Relaxed crystal structures

Th2Rh12As7 (P-3), relaxed in r2SCAN:
{"group": "P-3", "cell": {"a": 9.945, "c": 3.957}, "sites": [["Th", "2d", "1/3", "2/3", 0.251], ["Rh", "6g", 0.0706, 0.4507, 0.7501], ["Rh", "6g", 0.1175, 0.2634, 0.2545], ["As", "1a", 0, 0, 0], ["As", "6g", 0.112, 0.713, 0.7498]]}

Ho2Rh12As7 (P-3), relaxed in r2SCAN:
{"group": "P-3", "cell": {"a": 9.88, "c": 3.89}, "sites": [["Ho", "2d", "1/3", "2/3", 0.2529], ["Rh", "6g", 0.0669, 0.4487, 0.7507], ["Rh", "6g", 0.114, 0.2639, 0.254], ["As", "1a", 0, 0, 0], ["As", "6g", 0.1189, 0.7128, 0.7493]]}

Ho2Ni12As7 (P-6), relaxed in r2SCAN:
{"group": "P-6", "cell": {"a": 9.278, "c": 3.795}, "sites": [["Ho", "1c", "1/3", "2/3", 0], ["Ho", "1f", "2/3", "1/3", 0.5], ["Ni", "3k", 0.0496, 0.4267, 0.5], ["Ni", "3j", 0.9417, 0.563, 0], ["Ni", "3j", 0.1279, 0.2793, 0], ["Ni", "3k", 0.9044, 0.7893, 0.5], ["As", "1a", 0, 0, 0], ["As", "3k", 0.1092, 0.7024, 0.5], ["As", "3j", 0.884, 0.2893, 0]]}

Rh12Pt2As7 (R-3), relaxed in r2SCAN:
{"group": "R-3", "cell": {"a": 10.692, "c": 9.888}, "sites": [["Pt", "6c", 0, 0, 0.2543], ["Rh", "18f", 0.1422, 0.4298, 0.2517], ["Rh", "18f", 0.1466, 0.4311, 0.7531], ["As", "3a", 0, 0, 0], ["As", "18f", 0.1369, 0.4218, 0.0039]]}

Li2As7Te12 (C2/m), relaxed in r2SCAN:
{"group": "C2/m", "cell": {"a": 7.04, "b": 12.192, "c": 13.757, "beta": 99.63}, "sites": [["As", "2a", 0, 0, 0], ["Li", "4g", 0, 0.3333, 0], ["Te", "4i", 0.7107, 0, 0.1269], ["Te", "8j", 0.707, 0.3348, 0.1268], ["As", "4i", 0.4146, 0, 0.2628], ["As", "8j", 0.4207, 0.3356, 0.2627], ["Te", "4i", 0.1233, 0, 0.3779], ["Te", "8j", 0.1241, 0.3331, 0.3802]]}

Na2As7Te12 (C2/m), relaxed in r2SCAN:
{"group": "C2/m", "cell": {"a": 7.114, "b": 12.371, "c": 13.877, "beta": 99.39}, "sites": [["As", "2a", 0, 0, 0], ["Na", "4g", 0, 0.3333, 0], ["Te", "4i", 0.7231, 0, 0.1381], ["Te", "8j", 0.7033, 0.3402, 0.1381], ["As", "4i", 0.4136, 0, 0.2704], ["As", "8j", 0.4211, 0.3361, 0.2707], ["Te", "4i", 0.121, 0, 0.3828], ["Te", "8j", 0.121, 0.333, 0.3858]]}

Li2As7Te12 (Cm), relaxed in r2SCAN:
{"group": "Cm", "cell": {"a": 7.206, "b": 12.127, "c": 13.875, "beta": 100.03}, "sites": [["As", "2a", 0.039, 0, 0.007], ["Li", "4b", 0.0084, 0.337, -0.0069], ["Te", "2a", 0.6947, 0, 0.1294], ["Te", "2a", 0.2723, 0, 0.879], ["Te", "4b", 0.688, 0.3324, 0.1202], ["Te", "4b", 0.2651, 0.3321, 0.8579], ["As", "2a", 0.4523, 0, 0.2577], ["As", "2a", 0.6046, 0, 0.7332], ["As", "4b", 0.4354, 0.3392, 0.2641], ["As", "4b", 0.569, 0.3239, 0.726], ["Te", "2a", 0.1117, 0, 0.3792], ["Te", "2a", 0.8461, 0, 0.6093], ["Te", "4b", 0.1228, 0.3327, 0.3759], ["Te", "4b", 0.8504, 0.3296, 0.613]]}

Li2As7Te12 (Cm), relaxed in r2SCAN:
{"group": "Cm", "cell": {"a": 21.679, "b": 4.037, "c": 13.852, "beta": 101.14}, "sites": [["As", "2a", 0.014, 0, 0.008], ["Li", "2a", 0.3411, 0, 0.0124], ["Li", "2a", 0.6718, 0, 0.012], ["Te", "2a", 0.8992, 0, 0.1482], ["Te", "2a", 0.2361, 0, 0.1493], ["Te", "2a", 0.5675, 0, 0.1328], ["As", "2a", 0.8169, 0, 0.2707], ["As", "2a", 0.159, 0, 0.2796], ["As", "2a", 0.4745, 0, 0.2987], ["Te", "2a", 0.0405, 0, 0.4075], ["Te", "2a", 0.3778, 0, 0.396], ["Te", "2a", 0.7115, 0, 0.399], ["Te", "2a", 0.0948, 0, 0.8877], ["Te", "2a", 0.7607, 0, 0.88], ["Te", "2a", 0.4259, 0, 0.8811], ["As", "2a", 0.1993, 0, 0.7432], ["As", "2a", 0.8625, 0, 0.7523], ["As", "2a", 0.5248, 0, 0.7457], ["Te", "2a", 0.9523, 0, 0.6336], ["Te", "2a", 0.6169, 0, 0.6307], ["Te", "2a", 0.2852, 0, 0.6297]]}

Zn12As7Te2 (C2/m), relaxed in r2SCAN:
{"group": "C2/m", "cell": {"a": 7.154, "b": 12.379, "c": 10.463, "beta": 90.84}, "sites": [["As", "2a", 0, 0, 0], ["As", "4g", 0, 0.3304, 0], ["As", "8j", 0.3612, 0.3313, 0.3383], ["Te", "4i", 0.358, 0, 0.3342], ["Zn", "4i", 0.3323, 0, 0.083], ["Zn", "8j", 0.3358, 0.3315, 0.1055], ["Zn", "4i", 0.7185, 0, 0.3791], ["Zn", "8j", 0.6821, 0.3225, 0.4028]]}

Zn12As7Te2 (C2/m), relaxed in r2SCAN:
{"group": "C2/m", "cell": {"a": 13.835, "b": 4.123, "c": 17.344, "beta": 111.91}, "sites": [["As", "2a", 0, 0, 0], ["As", "4i", 0.77, 0, 0.1119], ["Te", "4i", 0.5506, 0, 0.2282], ["As", "4i", 0.3316, 0, 0.3322], ["As", "4i", 0.112, 0, 0.4486], ["Zn", "4i", 0.8164, 0, 0.9885], ["Zn", "4i", 0.5814, 0, 0.0894], ["Zn", "4i", 0.3485, 0, 0.1967], ["Zn", "4i", 0.1476, 0, 0.3172], ["Zn", "4i", 0.9206, 0, 0.3934], ["Zn", "4i", 0.6811, 0, 0.5236]]}

Cd12As7Te2 (C2/m), relaxed in r2SCAN:
{"group": "C2/m", "cell": {"a": 15.038, "b": 4.461, "c": 18.839, "beta": 112.38}, "sites": [["As", "2a", 0, 0, 0], ["As", "4i", 0.7649, 0, 0.1112], ["Te", "4i", 0.5443, 0, 0.2278], ["As", "4i", 0.3284, 0, 0.3322], ["As", "4i", 0.1128, 0, 0.4471], ["Cd", "4i", 0.821, 0, 0.9936], ["Cd", "4i", 0.5777, 0, 0.0925], ["Cd", "4i", 0.3428, 0, 0.196], ["Cd", "4i", 0.1436, 0, 0.3148], ["Cd", "4i", 0.9226, 0, 0.3883], ["Cd", "4i", 0.6758, 0, 0.5217]]}

Zn12As7Te2 (C2/m), relaxed in PBEsol:
{"group": "C2/m", "cell": {"a": 13.746, "b": 4.102, "c": 17.201, "beta": 111.81}, "sites": [["As", "2a", 0, 0, 0], ["As", "4i", 0.7706, 0, 0.113], ["Te", "4i", 0.5507, 0, 0.2287], ["As", "4i", 0.3318, 0, 0.3324], ["As", "4i", 0.1097, 0, 0.4482], ["Zn", "4i", 0.815, 0, 0.9875], ["Zn", "4i", 0.5812, 0, 0.0889], ["Zn", "4i", 0.3489, 0, 0.1965], ["Zn", "4i", 0.1477, 0, 0.317], ["Zn", "4i", 0.9168, 0, 0.3986], ["Zn", "4i", 0.6852, 0, 0.5234]]}

Zn12As7Te2 (Cm), relaxed in r2SCAN:
{"group": "Cm", "cell": {"a": 13.837, "b": 4.13, "c": 17.33, "beta": 111.91}, "sites": [["As", "2a", 0, 0, 0], ["As", "2a", 0.7792, 0, 0.1058], ["Te", "2a", 0.5634, 0, 0.221], ["Te", "2a", 0.3474, 0, 0.334], ["As", "2a", 0.1275, 0, 0.45], ["As", "2a", 0.8976, 0, 0.5619], ["As", "2a", 0.6654, 0, 0.6738], ["As", "2a", 0.4416, 0, 0.7811], ["As", "2a", 0.2194, 0, 0.8853], ["Zn", "2a", 0.7144, 0, 0.5516], ["Zn", "2a", 0.4766, 0, 0.6538], ["Zn", "2a", 0.2553, 0, 0.755], ["Zn", "2a", 0.0279, 0, 0.8453], ["Zn", "2a", 0.7885, 0, 0.9607], ["Zn", "2a", 0.4291, 0, 0.9265], ["Zn", "2a", 0.1908, 0, 0.0463], ["Zn", "2a", 0.9658, 0, 0.1321], ["Zn", "2a", 0.7611, 0, 0.2408], ["Zn", "2a", 0.5482, 0, 0.3677], ["Zn", "2a", 0.316, 0, 0.4735], ["Zn", "2a", 0.0826, 0, 0.5747]]}

Zn12As7Te2 (P1), relaxed in r2SCAN:
{"group": "P1", "cell": {"a": 7.181, "b": 4.191, "c": 17.298, "alpha": 89.42, "beta": 110.77, "gamma": 106.85}, "sites": [["As", "1a", 0, 0, 0], ["As", "1a", 0.5546, 0.7526, 0.1048], ["Te", "1a", 0.119, 0.5309, 0.2206], ["Te", "1a", 0.6871, 0.2952, 0.3307], ["As", "1a", 0.2432, 0.091, 0.4465], ["As", "1a", 0.7877, 0.8622, 0.556], ["As", "1a", 0.3396, 0.6363, 0.6761], ["As", "1a", 0.8876, 0.3931, 0.7827], ["As", "1a", 0.444, 0.1762, 0.8863], ["Zn", "1a", 0.4705, 0.8892, 0.5724], ["Zn", "1a", 0.9883, 0.6082, 0.669], ["Zn", "1a", 0.5085, 0.2336, 0.7532], ["Zn", "1a", 0.0588, -0.0193, 0.8479], ["Zn", "1a", 0.5771, 0.7408, 0.9603], ["Zn", "1a", 0.8651, 0.4347, 0.9275], ["Zn", "1a", 0.3841, 0.1682, 0.0454], ["Zn", "1a", 0.9312, 0.941, 0.1328], ["Zn", "1a", 0.5158, 0.7116, 0.2398], ["Zn", "1a", 0.0968, 0.5311, 0.3707], ["Zn", "1a", 0.6177, 0.3345, 0.4677], ["Zn", "1a", 0.1248, 0.2003, 0.5556]]}
